Relaxed crystal structures

Na2GdCl5 (Pnma), relaxed in r2SCAN:
{"group": "Pnma", "cell": {"a": 12.009, "b": 8.249, "c": 7.665}, "sites": [["Na", "8d", 0.1757, 0.003, 0.0235], ["Gd", "4c", 0.4936, 0.25, 0.0847], ["Cl", "4c", 0.2124, 0.25, 0.3181], ["Cl", "4c", 0.3196, 0.25, 0.8586], ["Cl", "4c", 0.4932, 0.25, 0.4439], ["Cl", "8d", 0.0893, 0.0454, 0.6631]]}

NaGdMgWO6 (P21), relaxed in r2SCAN:
{"group": "P2_1", "cell": {"a": 5.378, "b": 5.506, "c": 7.813, "beta": 90.31}, "sites": [["Na", "2a", 0.2467, 0, 0.001], ["Gd", "2a", 0.2618, 0.0876, 0.5005], ["Mg", "2a", 0.2504, 0.5377, 0.7537], ["W", "2a", 0.2409, 0.5318, 0.2348], ["O", "2a", 0.0465, 0.217, 0.7784], ["O", "2a", 0.0699, 0.2359, 0.2174], ["O", "2a", 0.1552, 0.5037, 0.4949], ["O", "2a", 0.3272, 0.5586, 0.011], ["O", "2a", 0.4466, 0.8073, 0.3087], ["O", "2a", 0.4699, 0.8311, 0.6914]]}

Na3GdI2Br4 (C2), relaxed in r2SCAN:
{"group": "C2", "cell": {"a": 7.622, "b": 12.788, "c": 7.677, "beta": 112.43}, "sites": [["Na", "2a", 0, 0, 0], ["Na", "2a", 0, 0.3226, 0], ["Na", "2b", 0, 0.4942, 0.5], ["Gd", "2a", 0, 0.673, 0], ["I", "4c", 0.254, 0.5038, 0.2598], ["Br", "4c", 0.2255, 0.6601, 0.7787], ["Br", "4c", 0.2482, 0.8301, 0.2207]]}

Na3GdI2Br4 (P21/c), relaxed in r2SCAN:
{"group": "P2_1/n", "cell": {"a": 7.288, "b": 7.798, "c": 11.526, "beta": 89.19}, "sites": [["Gd", "2a", 0, 0, 0], ["Na", "2d", 0, 0, 0.5], ["Na", "4e", 0.5797, 0.9155, 0.2501], ["I", "4e", 0.1586, 0.0608, 0.2413], ["Br", "4e", 0.6922, 0.1896, 0.0778], ["Br", "4e", 0.1791, 0.3013, 0.9196]]}

NaGdI4 (P2/c), relaxed in r2SCAN:
{"group": "P2/c", "cell": {"a": 7.264, "b": 8.918, "c": 7.771, "beta": 92.25}, "sites": [["Na", "2e", 0, 0.1321, 0.25], ["Gd", "2f", 0.5, 0.6446, 0.25], ["I", "4g", 0.2494, 0.1255, 0.5893], ["I", "4g", 0.2634, 0.3905, 0.0689]]}

Na2TlGdCl6 (R-3), relaxed in r2SCAN:
{"group": "R-3", "cell": {"a": 7.361, "c": 19.437}, "sites": [["Na", "6c", 0, 0, 0.3087], ["Tl", "3a", 0, 0, 0], ["Gd", "3b", 0, 0, 0.5], ["Cl", "18f", 0.0229, 0.2977, 0.4153]]}

Na2TlGdCl6 (P21), relaxed in r2SCAN:
{"group": "P2_1", "cell": {"a": 7.054, "b": 7.483, "c": 10.388, "beta": 89.46}, "sites": [["Tl", "2a", 0.2163, 0.005, -0.0012], ["Na", "2a", 0.2541, 0.1502, 0.5063], ["Na", "2a", 0.2588, 0.5842, 0.7439], ["Gd", "2a", 0.25, 0.5817, 0.2605], ["Cl", "2a", 0.0644, 0.2665, 0.7903], ["Cl", "2a", 0.0693, 0.2775, 0.2049], ["Cl", "2a", 0.1195, 0.518, 0.4984], ["Cl", "2a", 0.3458, 0.5944, 0.0099], ["Cl", "2a", 0.4178, 0.8905, 0.3226], ["Cl", "2a", 0.4338, 0.9065, 0.68]]}

Cs2NaGdCl6 (Fm-3m), relaxed in r2SCAN:
{"group": "Fm-3m", "cell": {"a": 10.804}, "sites": [["Gd", "4a", 0, 0, 0], ["Na", "4b", 0.5, 0.5, 0.5], ["Cs", "8c", 0.25, 0.25, 0.25], ["Cl", "24e", 0.2461, 0, 0]]}

Cs2NaGdI6 (Fm-3m), relaxed in r2SCAN:
{"group": "Fm-3m", "cell": {"a": 12.311}, "sites": [["Gd", "4a", 0, 0, 0], ["Na", "4b", 0.5, 0.5, 0.5], ["Cs", "8c", 0.25, 0.25, 0.25], ["I", "24e", 0.2467, 0, 0]]}
